Relaxed structures: Fm-3m Pt(111) on I4/mcm Zr2Si(001)

20 cells of Pt(111) on 3 of Zr2Si(001), with [1-21] along [110]; the film is strained by +0.9% and −2.9% in the plane and +1.5% along its normal. The learned potential PET-MAD placed the film on the substrate, for up to three pairs of terminations. DFT then relaxed up to 6 Å on each side of the interface, with the rest of the substrate held and the rest of the film rigid, and the same atoms of each slab alone.

The interface (Pt120Si30Zr60), relaxed in r2SCAN+rVV10:
210
Lattice="6.6193 6.6193 0 -13.2385 6.6193 0 0 0 40.32" pbc="T T F"
Si 0 0.002 7.425
Si -3.312 3.312 7.423
Si 3.307 3.312 7.423
Si -6.619 6.621 7.425
Si 0 6.621 7.425
Si -3.312 9.931 7.423
Zr 1.095 2.215 8.522
Zr -7.717 4.407 8.523
Zr -1.098 4.407 8.523
Zr -11.024 5.524 8.527
Zr -4.404 5.524 8.527
Zr 2.215 5.524 8.527
Zr -8.833 7.715 8.522
Zr -2.214 7.715 8.522
Zr 4.406 7.715 8.522
Zr -5.524 8.834 8.522
Zr 1.095 8.834 8.522
Zr -7.717 11.027 8.523
Si -0.001 0.002 9.87
Si -3.309 3.31 9.871
Si 3.31 3.31 9.871
Si -6.62 6.621 9.87
Si -0.001 6.621 9.87
Si -3.309 9.929 9.871
Zr -1.039 2.27 11.152
Zr -5.579 4.349 11.15
Zr 1.04 4.349 11.15
Zr -8.89 5.581 11.152
Zr -2.271 5.581 11.152
Zr 4.348 5.581 11.152
Zr -10.969 7.659 11.153
Zr -4.35 7.659 11.153
Zr 2.269 7.659 11.153
Zr -7.658 8.889 11.152
Zr -1.039 8.889 11.152
Zr -5.579 10.968 11.15
Si 0 0 12.492
Si -3.31 3.31 12.492
Si 3.31 3.31 12.492
Si -6.619 6.619 12.492
Si 0 6.619 12.492
Si -3.31 9.929 12.492
Zr 1.041 2.268 13.813
Zr -7.66 4.351 13.813
Zr -1.041 4.351 13.813
Zr -10.97 5.578 13.813
Zr -4.351 5.578 13.813
Zr 2.268 5.578 13.813
Zr -8.888 7.661 13.813
Zr -2.268 7.661 13.813
Zr 4.351 7.661 13.813
Zr -5.578 8.888 13.813
Zr 1.041 8.888 13.813
Zr -7.661 10.97 13.813
Si -3.311 3.303 15.117
Si 3.309 3.312 15.116
Si -6.622 6.626 15.11
Si 0.001 6.619 15.115
Si 6.613 6.618 15.117
Si -3.304 9.927 15.11
Zr -5.589 4.35 16.411
Zr -8.899 5.594 16.419
Zr -2.277 5.582 16.437
Zr 4.342 5.58 16.447
Zr -4.335 7.649 16.419
Zr -10.965 7.653 16.438
Zr 2.27 7.652 16.447
Zr -7.654 8.9 16.427
Zr -1.028 8.897 16.427
Zr -5.581 10.958 16.412
Zr -1.045 2.264 16.477
Zr 1.041 4.35 16.468
Si -6.628 6.64 17.71
Si -3.292 9.922 17.71
Si -3.353 3.308 17.78
Si -0.012 6.646 17.789
Si -9.9 9.92 17.791
Si -6.623 13.195 17.781
Zr 1.133 2.147 19.096
Zr -7.702 4.418 19.102
Zr -1.161 4.439 19.099
Zr -4.454 5.543 19.14
Zr -5.513 8.846 19.107
Zr -4.387 12.099 19.141
Zr 2.23 5.54 19.167
Zr -8.794 7.687 19.201
Zr 4.404 7.715 19.156
Zr -2.245 7.753 19.196
Zr 1.081 8.832 19.264
Zr -7.717 11.013 19.274
Pt -3.338 3.379 20.405
Pt -13.171 6.593 20.413
Pt -0.047 6.583 20.377
Pt -6.567 6.684 20.392
Pt -9.969 9.884 20.382
Pt -3.247 9.981 20.371
Pt -5.785 4.288 21.192
Pt -2.77 5.99 21.212
Pt -10.56 7.17 21.215
Pt -5.627 10.767 21.201
Pt 4.273 5.668 21.331
Pt 2.345 7.597 21.339
Pt -0.925 8.934 21.321
Pt -7.615 9.014 21.322
Pt -8.607 5.439 21.413
Pt -4.484 7.953 21.419
Pt -1.647 1.672 21.697
Pt 1.629 4.949 21.716
Pt 0.911 2.374 21.751
Pt -0.947 4.23 21.758
Pt -7.14 6.134 23.545
Pt -1.899 7.482 23.494
Pt -9.086 8.054 23.497
Pt 0.687 8.183 23.478
Pt -8.387 10.639 23.481
Pt -3.824 9.426 23.56
Pt -1.25 10.17 23.642
Pt -3.284 2.166 23.741
Pt -5.203 4.132 23.706
Pt -9.851 5.444 23.705
Pt -4.504 6.718 23.713
Pt 5.459 6.663 23.744
Pt -6.405 8.701 23.652
Pt -5.819 11.366 23.707
Pt 2.245 3.406 23.834
Pt -2.583 4.794 23.767
Pt 0.081 5.577 23.831
Pt 2.796 6.117 23.805
Pt -11.768 7.365 23.771
Pt -0.542 2.779 23.981
Pt -0.752 8.562 25.92
Pt -7.995 9.182 25.923
Pt -4.753 2.589 25.996
Pt -6.72 4.588 26.004
Pt 3.292 4.558 26.022
Pt -4.071 5.233 26.029
Pt -11.32 5.861 26.029
Pt -1.427 5.938 26.034
Pt -8.665 6.558 25.972
Pt 1.241 6.606 26.022
Pt -6.03 7.206 25.996
Pt 3.903 7.222 26.033
Pt -3.372 7.888 25.976
Pt -10.615 8.508 26.035
Pt -5.348 9.833 26.009
Pt -2.725 10.523 25.993
Pt -7.348 11.806 25.999
Pt -0.053 1.22 26.079
Pt -2.101 3.261 26.076
Pt 0.625 3.942 26.083
Pt -1.6 1.706 28.296
Pt 1.048 2.368 28.296
Pt -3.586 3.691 28.296
Pt -0.938 4.353 28.296
Pt -8.219 5.015 28.296
Pt 1.71 5.015 28.296
Pt -5.571 5.677 28.296
Pt 4.358 5.677 28.296
Pt -2.924 6.339 28.296
Pt -10.205 7.001 28.296
Pt -0.276 7.001 28.296
Pt -7.557 7.663 28.296
Pt 2.372 7.663 28.296
Pt -4.909 8.325 28.296
Pt -2.262 8.987 28.296
Pt -9.543 9.649 28.296
Pt 0.386 9.649 28.296
Pt -6.895 10.311 28.296
Pt -4.247 10.973 28.296
Pt -6.233 12.958 28.296
Pt -3.138 2.152 30.578
Pt -0.49 2.814 30.578
Pt 2.157 3.476 30.578
Pt -5.124 4.138 30.578
Pt -2.476 4.8 30.578
Pt -9.757 5.461 30.578
Pt 0.172 5.461 30.578
Pt -7.11 6.123 30.578
Pt 2.819 6.123 30.578
Pt -4.462 6.785 30.578
Pt 5.467 6.785 30.578
Pt -11.743 7.447 30.578
Pt -1.814 7.447 30.578
Pt -9.095 8.109 30.578
Pt 0.834 8.109 30.578
Pt -6.448 8.771 30.578
Pt -3.8 9.433 30.578
Pt -1.152 10.095 30.578
Pt -8.434 10.757 30.578
Pt -5.786 11.419 30.578
Pt -0.045 1.275 32.901
Pt -4.679 2.599 32.901
Pt -2.031 3.261 32.901
Pt 0.617 3.923 32.901
Pt -6.665 4.585 32.901
Pt 3.264 4.585 32.901
Pt -4.017 5.246 32.901
Pt -11.298 5.908 32.901
Pt -1.369 5.908 32.901
Pt -8.65 6.57 32.901
Pt 1.279 6.57 32.901
Pt -6.003 7.232 32.901
Pt 3.926 7.232 32.901
Pt -3.355 7.894 32.901
Pt -10.636 8.556 32.901
Pt -0.707 8.556 32.901
Pt -7.988 9.218 32.901
Pt -5.341 9.88 32.901
Pt -2.693 10.542 32.901
Pt -7.327 11.866 32.901

The strained slab of Fm-3m Pt(111) alone (Pt120), relaxed in r2SCAN+rVV10:
120
Lattice="6.6193 6.6193 0 -13.2385 6.6193 0 0 0 25.6" pbc="T T F"
Pt -1.708 1.642 7.094
Pt 0.94 2.304 7.094
Pt -3.693 3.627 7.094
Pt -1.046 4.289 7.094
Pt -8.327 4.951 7.094
Pt 1.602 4.951 7.093
Pt -5.679 5.613 7.094
Pt 4.25 5.613 7.093
Pt -3.031 6.275 7.094
Pt -10.313 6.937 7.094
Pt -0.383 6.937 7.094
Pt -7.665 7.599 7.094
Pt 2.264 7.599 7.094
Pt -5.018 8.261 7.094
Pt -2.37 8.923 7.094
Pt -9.651 9.585 7.093
Pt 0.278 9.585 7.094
Pt -7.003 10.247 7.093
Pt -4.355 10.909 7.094
Pt -6.341 12.895 7.094
Pt -3.219 2.098 9.397
Pt -0.571 2.76 9.397
Pt 2.078 3.421 9.397
Pt -5.204 4.084 9.398
Pt -2.556 4.745 9.398
Pt -9.838 5.407 9.398
Pt 0.092 5.407 9.397
Pt -7.19 6.069 9.398
Pt 2.74 6.069 9.397
Pt -4.542 6.732 9.398
Pt 5.387 6.731 9.397
Pt -11.823 7.393 9.397
Pt -1.894 7.393 9.397
Pt -9.176 8.055 9.397
Pt 0.754 8.055 9.397
Pt -6.528 8.717 9.397
Pt -3.88 9.379 9.398
Pt -1.232 10.041 9.398
Pt -8.513 10.703 9.397
Pt -5.866 11.365 9.397
Pt -0.093 1.244 11.671
Pt -4.726 2.568 11.67
Pt -2.078 3.23 11.671
Pt 0.57 3.892 11.67
Pt -6.712 4.554 11.671
Pt 3.217 4.554 11.67
Pt -4.064 5.216 11.671
Pt -11.345 5.878 11.67
Pt -1.416 5.878 11.671
Pt -8.698 6.54 11.671
Pt 1.231 6.54 11.67
Pt -6.05 7.202 11.671
Pt 3.879 7.202 11.67
Pt -3.402 7.864 11.671
Pt -10.683 8.525 11.671
Pt -0.754 8.525 11.67
Pt -8.036 9.187 11.67
Pt -5.388 9.849 11.67
Pt -2.74 10.511 11.671
Pt -7.374 11.835 11.67
Pt -1.616 1.704 13.939
Pt 1.032 2.365 13.939
Pt -3.601 3.689 13.939
Pt -0.953 4.351 13.939
Pt -8.235 5.013 13.939
Pt 1.694 5.013 13.939
Pt -5.587 5.675 13.939
Pt 4.342 5.675 13.939
Pt -2.939 6.337 13.939
Pt -10.22 6.999 13.939
Pt -0.292 6.999 13.939
Pt -7.573 7.661 13.939
Pt 2.356 7.661 13.939
Pt -4.925 8.323 13.939
Pt -2.277 8.985 13.939
Pt -9.559 9.647 13.939
Pt 0.37 9.647 13.939
Pt -6.911 10.309 13.939
Pt -4.263 10.97 13.939
Pt -6.249 12.956 13.939
Pt -3.154 2.15 16.221
Pt -0.506 2.812 16.221
Pt 2.142 3.474 16.221
Pt -5.14 4.136 16.221
Pt -2.492 4.797 16.221
Pt -9.773 5.459 16.221
Pt 0.156 5.459 16.221
Pt -7.125 6.121 16.221
Pt 2.804 6.121 16.221
Pt -4.478 6.783 16.221
Pt 5.451 6.783 16.221
Pt -11.759 7.445 16.221
Pt -1.83 7.445 16.221
Pt -9.111 8.107 16.221
Pt 0.818 8.107 16.221
Pt -6.463 8.769 16.221
Pt -3.816 9.431 16.221
Pt -1.168 10.093 16.221
Pt -8.449 10.755 16.221
Pt -5.801 11.417 16.221
Pt -0.061 1.273 18.544
Pt -4.694 2.597 18.544
Pt -2.047 3.259 18.544
Pt 0.601 3.921 18.544
Pt -6.68 4.582 18.544
Pt 3.249 4.582 18.544
Pt -4.032 5.244 18.544
Pt -11.314 5.906 18.544
Pt -1.385 5.906 18.544
Pt -8.666 6.568 18.544
Pt 1.263 6.568 18.544
Pt -6.018 7.23 18.544
Pt 3.911 7.23 18.544
Pt -3.371 7.892 18.544
Pt -10.652 8.554 18.544
Pt -0.723 8.554 18.544
Pt -8.004 9.216 18.544
Pt -5.356 9.878 18.544
Pt -2.709 10.54 18.544
Pt -7.342 11.864 18.544

The interface (Pt120Si30Zr60), relaxed in r2SCAN+rVV10:
210
Lattice="6.6193 6.6193 0 -13.2385 6.6193 0 0 0 40.32" pbc="T T F"
Si 0 0.004 7.303
Si -6.619 6.623 7.303
Si 0 6.623 7.303
Zr 1.058 2.231 8.474
Zr -7.687 4.393 8.469
Zr -1.068 4.393 8.469
Zr -11.011 5.558 8.473
Zr -4.391 5.558 8.473
Zr 2.228 5.558 8.473
Zr -8.845 7.686 8.471
Zr -2.226 7.686 8.471
Zr 4.394 7.686 8.471
Zr -5.561 8.851 8.474
Zr 1.058 8.851 8.474
Zr -7.687 11.012 8.469
Si -3.309 3.311 9.71
Si 3.31 3.311 9.71
Si -3.309 9.93 9.71
Si -0.001 0.002 9.755
Si -6.62 6.621 9.755
Si -0.001 6.621 9.755
Zr -1.046 2.265 11.026
Zr -5.571 4.356 11.022
Zr 1.048 4.356 11.022
Zr -8.884 5.575 11.025
Zr -2.265 5.575 11.025
Zr 4.354 5.575 11.025
Zr -10.974 7.668 11.025
Zr -4.355 7.668 11.025
Zr 2.264 7.668 11.025
Zr -7.665 8.884 11.026
Zr -1.046 8.884 11.026
Zr -5.571 10.975 11.022
Si -3.308 3.31 12.347
Si 3.311 3.31 12.347
Si -3.308 9.929 12.347
Si 0 -0.001 12.39
Si -6.619 6.619 12.39
Si 0 6.619 12.39
Zr 1.041 2.268 13.686
Zr -7.66 4.351 13.686
Zr -1.041 4.351 13.686
Zr -10.97 5.578 13.686
Zr -4.351 5.578 13.686
Zr 2.268 5.578 13.686
Zr -8.888 7.661 13.686
Zr -2.268 7.661 13.686
Zr 4.351 7.661 13.686
Zr -5.578 8.888 13.686
Zr 1.041 8.888 13.686
Zr -7.661 10.97 13.686
Si 0.001 -0.001 14.962
Si -3.332 3.294 15.005
Si 3.311 3.311 15.005
Si -6.603 6.626 14.973
Si -0.02 6.61 14.971
Si -3.293 9.944 15.005
Zr -1.043 2.246 16.291
Zr -5.601 4.349 16.342
Zr 1.007 4.341 16.349
Zr -8.845 5.628 16.34
Zr -2.296 5.572 16.333
Zr 4.334 5.593 16.323
Zr -10.949 7.647 16.322
Zr 2.22 7.608 16.335
Zr -4.334 7.661 16.334
Zr -1.026 8.887 16.332
Zr -5.579 10.991 16.291
Zr -7.627 8.9 16.353
Si -3.344 3.231 17.531
Si -3.289 9.999 17.526
Si 3.313 3.318 17.561
Si -13.234 6.616 17.581
Si -6.554 6.625 17.677
Si -0.076 6.609 17.662
Zr 1.187 2.241 18.973
Zr -1.21 4.196 18.978
Zr -10.933 5.519 18.961
Zr 4.31 7.711 18.957
Zr -2.371 7.926 19.036
Zr -5.421 9.023 18.977
Zr -7.794 11.018 18.993
Zr -7.786 4.411 19.07
Zr -4.248 5.297 19.055
Zr 2.147 5.336 19.077
Zr -8.774 7.916 19.072
Zr 1.142 8.807 19.079
Si 0.009 0.031 19.935
Si -0.259 6.536 19.995
Si -6.386 6.66 20.013
Pt -0.721 2.207 21.102
Pt -5.878 10.96 21.105
Pt -5.276 3.683 21.299
Pt -2.66 4.272 21.29
Pt 3.222 8.284 21.268
Pt -3.915 8.896 21.263
Pt -1.289 9.474 21.263
Pt -3.187 11.478 21.255
Pt 2.077 2.938 21.351
Pt 0.07 4.748 21.441
Pt -8.628 10.191 21.37
Pt -11.7 6.933 21.549
Pt -6.605 8.403 21.505
Pt 2.635 5.589 21.64
Pt 5.157 6.199 21.553
Pt -4.622 6.291 21.575
Pt -2.001 6.886 21.551
Pt -9.169 7.534 21.622
Pt -7.311 5.474 21.721
Pt 0.733 7.656 21.701
Pt -2.144 2.721 23.654
Pt -2.8 9.998 23.728
Pt -0.178 0.748 23.772
Pt 0.491 3.361 23.75
Pt -4.131 4.71 23.815
Pt -1.489 5.332 23.811
Pt -3.492 7.379 23.837
Pt -5.45 9.377 23.756
Pt -7.428 11.327 23.781
Pt -4.787 11.965 23.752
Pt -6.762 4.014 23.887
Pt 3.154 4.047 23.871
Pt -8.793 6.016 23.921
Pt 1.144 6.017 23.915
Pt -6.139 6.727 23.921
Pt 3.798 6.733 23.872
Pt -10.773 8.034 23.863
Pt -0.852 8.02 23.887
Pt -8.108 8.706 23.873
Pt 1.846 8.708 23.893
Pt -1.69 1.21 26.112
Pt 0.933 1.853 26.116
Pt -3.652 3.189 26.116
Pt -1.036 3.828 26.087
Pt -8.327 4.486 26.148
Pt 1.604 4.48 26.15
Pt 4.274 5.17 26.149
Pt -3.017 5.835 26.129
Pt -10.323 6.483 26.147
Pt -5.013 7.836 26.145
Pt -2.371 8.482 26.13
Pt -6.984 9.816 26.122
Pt -4.347 10.469 26.076
Pt -6.329 12.455 26.108
Pt -5.659 5.162 26.163
Pt -0.38 6.472 26.161
Pt 2.283 7.147 26.169
Pt -7.666 7.155 26.182
Pt -9.646 9.136 26.151
Pt 0.293 9.128 26.166
Pt -3.231 1.637 28.416
Pt -0.584 2.298 28.416
Pt 2.064 2.96 28.416
Pt -5.217 3.622 28.416
Pt -2.57 4.284 28.416
Pt -9.851 4.946 28.416
Pt 0.078 4.946 28.416
Pt -7.203 5.608 28.416
Pt 2.726 5.608 28.416
Pt -4.555 6.27 28.416
Pt 5.374 6.27 28.416
Pt -11.836 6.932 28.416
Pt -1.908 6.932 28.416
Pt -9.189 7.594 28.416
Pt 0.74 7.594 28.416
Pt -6.541 8.256 28.416
Pt -3.893 8.918 28.416
Pt -1.246 9.58 28.416
Pt -8.527 10.242 28.416
Pt -5.879 10.903 28.416
Pt -0.136 0.759 30.699
Pt -2.122 2.745 30.699
Pt 0.526 3.407 30.699
Pt -6.755 4.069 30.699
Pt 3.173 4.069 30.699
Pt -4.108 4.73 30.699
Pt -1.46 5.392 30.699
Pt -8.741 6.054 30.699
Pt 1.188 6.054 30.699
Pt -6.094 6.716 30.699
Pt 3.835 6.716 30.699
Pt -3.446 7.378 30.699
Pt -10.727 8.04 30.699
Pt -0.798 8.04 30.699
Pt -8.079 8.702 30.699
Pt 1.849 8.702 30.699
Pt -5.432 9.364 30.699
Pt -2.784 10.026 30.699
Pt -7.417 11.35 30.699
Pt -4.77 12.012 30.699
Pt -1.677 1.206 33.022
Pt 0.971 1.868 33.022
Pt -3.663 3.192 33.022
Pt -1.015 3.854 33.022
Pt -8.296 4.515 33.022
Pt 1.633 4.515 33.022
Pt -5.649 5.177 33.022
Pt 4.28 5.177 33.022
Pt -3.001 5.839 33.022
Pt -10.282 6.501 33.022
Pt -0.353 6.501 33.022
Pt -7.634 7.163 33.022
Pt 2.295 7.163 33.022
Pt -4.987 7.825 33.022
Pt -2.339 8.487 33.022
Pt -9.62 9.149 33.022
Pt 0.309 9.149 33.022
Pt -6.972 9.811 33.022
Pt -4.325 10.473 33.022
Pt -6.31 12.459 33.022

The interface (Pt120Si30Zr60), relaxed in r2SCAN+rVV10:
210
Lattice="6.6193 6.6193 0 -13.2385 6.6193 0 0 0 38.4" pbc="T T F"
Zr -1.043 2.27 6.853
Zr -5.577 4.351 6.851
Zr 1.043 4.352 6.851
Zr -8.889 5.579 6.854
Zr -2.27 5.579 6.854
Zr 4.349 5.579 6.854
Zr -10.976 7.665 6.853
Zr -4.357 7.665 6.853
Zr 2.263 7.665 6.853
Zr -7.662 8.889 6.853
Zr -1.043 8.889 6.853
Zr -5.577 10.971 6.851
Si 0.001 0 8.075
Si -3.31 3.311 8.073
Si 3.309 3.311 8.073
Si -6.619 6.619 8.075
Si 0.001 6.619 8.075
Si -3.31 9.931 8.073
Zr 1.056 2.255 9.356
Zr -7.675 4.367 9.358
Zr -1.056 4.367 9.358
Zr -10.984 5.563 9.357
Zr -4.364 5.563 9.357
Zr 2.255 5.563 9.357
Zr -8.873 7.677 9.355
Zr -2.254 7.677 9.355
Zr 4.365 7.677 9.355
Zr -5.564 8.874 9.356
Zr 1.056 8.874 9.356
Zr -7.675 10.986 9.358
Si 0.001 0 10.699
Si -3.308 3.309 10.699
Si 3.311 3.309 10.699
Si -6.618 6.619 10.699
Si 0.001 6.619 10.699
Si -3.308 9.928 10.699
Zr -1.041 2.268 12.031
Zr -5.578 4.351 12.031
Zr 1.041 4.351 12.031
Zr -8.888 5.578 12.031
Zr -2.268 5.578 12.031
Zr 4.351 5.578 12.031
Zr -10.97 7.661 12.031
Zr -4.351 7.661 12.031
Zr 2.268 7.661 12.031
Zr -7.66 8.888 12.031
Zr -1.041 8.888 12.031
Zr -5.578 10.97 12.031
Si 0 0 13.351
Si -3.31 3.31 13.351
Si 3.31 3.31 13.351
Si -6.619 6.619 13.351
Si 0 6.619 13.351
Si -3.31 9.929 13.351
Zr 1.074 2.3 14.679
Zr -7.686 4.313 14.691
Zr -1.053 4.337 14.678
Zr -4.38 5.55 14.674
Zr -10.958 5.591 14.685
Zr 2.28 5.591 14.685
Zr -2.304 7.624 14.7
Zr -8.872 7.659 14.662
Zr 4.351 7.676 14.666
Zr -5.591 8.878 14.677
Zr 1.002 8.86 14.692
Zr -7.629 11.005 14.678
Si 0.026 0.106 15.946
Si -9.825 9.955 15.945
Si -3.374 3.299 15.955
Si -6.629 6.56 15.953
Si -0.029 6.551 15.976
Si -3.375 9.903 15.978
Zr -1.092 2.333 17.301
Zr 1.2 4.311 17.316
Zr -8.899 5.475 17.323
Zr 4.438 5.713 17.346
Zr 2.166 7.638 17.323
Zr -10.833 7.741 17.344
Zr -7.597 8.84 17.298
Zr -5.62 11.13 17.316
Zr -5.643 4.29 17.419
Zr -2.312 5.488 17.377
Zr -4.442 7.627 17.376
Zr -1.231 8.696 17.391
Si 0.1 0.247 18.36
Si -3.373 3.198 18.36
Si 0.031 6.395 18.409
Si -6.725 6.567 18.355
Si -9.688 10.027 18.359
Si -3.533 9.967 18.41
Pt -4.16 5.785 19.567
Pt -8.819 7.226 19.552
Pt 3.905 7.741 19.557
Pt 3.093 5.17 19.842
Pt 0.48 4.56 19.94
Pt -11.39 6.421 19.858
Pt -0.8 9.152 19.933
Pt -5.38 10.423 19.943
Pt -0.173 1.918 19.96
Pt -1.577 6.531 20.016
Pt -3.417 8.368 20.027
Pt -8.021 9.769 19.957
Pt 2.405 2.457 20.06
Pt -4.854 3.174 20.067
Pt -2.081 3.9 20.063
Pt -6.775 5.094 20.069
Pt 1.282 7.217 20.13
Pt -6.044 7.862 20.064
Pt -2.732 11.231 20.132
Pt -7.485 12.346 20.058
Pt 4.266 6.325 22.244
Pt 0.331 0.338 22.327
Pt -1.667 2.31 22.3
Pt 0.963 3.002 22.324
Pt 3.629 3.665 22.323
Pt -3.652 4.333 22.319
Pt 1.653 5.63 22.342
Pt -5.615 6.296 22.32
Pt -2.992 6.953 22.339
Pt -10.246 7.601 22.252
Pt -7.64 8.284 22.299
Pt -6.949 10.912 22.326
Pt -4.32 11.602 22.347
Pt -6.296 3.655 22.389
Pt -1.008 4.987 22.376
Pt -8.27 5.668 22.385
Pt -0.339 7.634 22.377
Pt 2.334 8.3 22.383
Pt -4.963 8.939 22.38
Pt -2.316 9.613 22.378
Pt -1.201 0.79 24.612
Pt 1.444 1.458 24.618
Pt -3.168 2.779 24.643
Pt -0.536 3.439 24.64
Pt 2.107 4.101 24.63
Pt -5.169 4.777 24.642
Pt 4.75 4.772 24.617
Pt -2.533 5.428 24.646
Pt -9.82 6.113 24.632
Pt 2.788 6.744 24.629
Pt -7.165 6.777 24.642
Pt -4.514 7.413 24.647
Pt -1.869 8.078 24.649
Pt -9.156 8.747 24.614
Pt -6.508 9.409 24.64
Pt -5.844 12.052 24.633
Pt -7.823 4.119 24.667
Pt 0.129 6.089 24.659
Pt 0.792 8.739 24.666
Pt -3.856 10.074 24.659
Pt -0.085 1.909 26.919
Pt 2.563 2.571 26.919
Pt -4.718 3.233 26.919
Pt -2.07 3.894 26.919
Pt 0.577 4.556 26.919
Pt -6.704 5.218 26.919
Pt 3.225 5.218 26.919
Pt -4.056 5.88 26.919
Pt 5.873 5.88 26.919
Pt -11.337 6.542 26.919
Pt -1.409 6.542 26.919
Pt -8.69 7.204 26.919
Pt 1.239 7.204 26.919
Pt -6.042 7.866 26.919
Pt 3.887 7.866 26.919
Pt -3.394 8.528 26.919
Pt -0.747 9.19 26.919
Pt -8.028 9.852 26.919
Pt -5.38 10.514 26.919
Pt -2.732 11.176 26.919
Pt 0.363 0.369 29.201
Pt -1.623 2.355 29.201
Pt 1.025 3.017 29.201
Pt -6.256 3.679 29.201
Pt 3.672 3.679 29.201
Pt -3.609 4.341 29.201
Pt -0.961 5.003 29.201
Pt -8.242 5.665 29.201
Pt 1.687 5.665 29.201
Pt -5.595 6.327 29.201
Pt 4.334 6.327 29.201
Pt -2.947 6.988 29.201
Pt -10.228 7.65 29.201
Pt -0.299 7.65 29.201
Pt -7.58 8.312 29.201
Pt 2.349 8.312 29.201
Pt -4.933 8.974 29.201
Pt -2.285 9.636 29.201
Pt -6.918 10.96 29.201
Pt -4.271 11.622 29.201
Pt -1.178 0.816 31.524
Pt 1.47 1.478 31.524
Pt -3.164 2.802 31.524
Pt -0.516 3.464 31.524
Pt -7.797 4.126 31.524
Pt 2.132 4.126 31.524
Pt -5.149 4.788 31.524
Pt 4.78 4.788 31.524
Pt -2.502 5.45 31.524
Pt -9.783 6.112 31.524
Pt 0.146 6.112 31.524
Pt -7.135 6.773 31.524
Pt 2.794 6.773 31.524
Pt -4.487 7.435 31.524
Pt -1.84 8.097 31.524
Pt -9.121 8.759 31.524
Pt 0.808 8.759 31.524
Pt -6.473 9.421 31.524
Pt -3.826 10.083 31.524
Pt -5.811 12.069 31.524
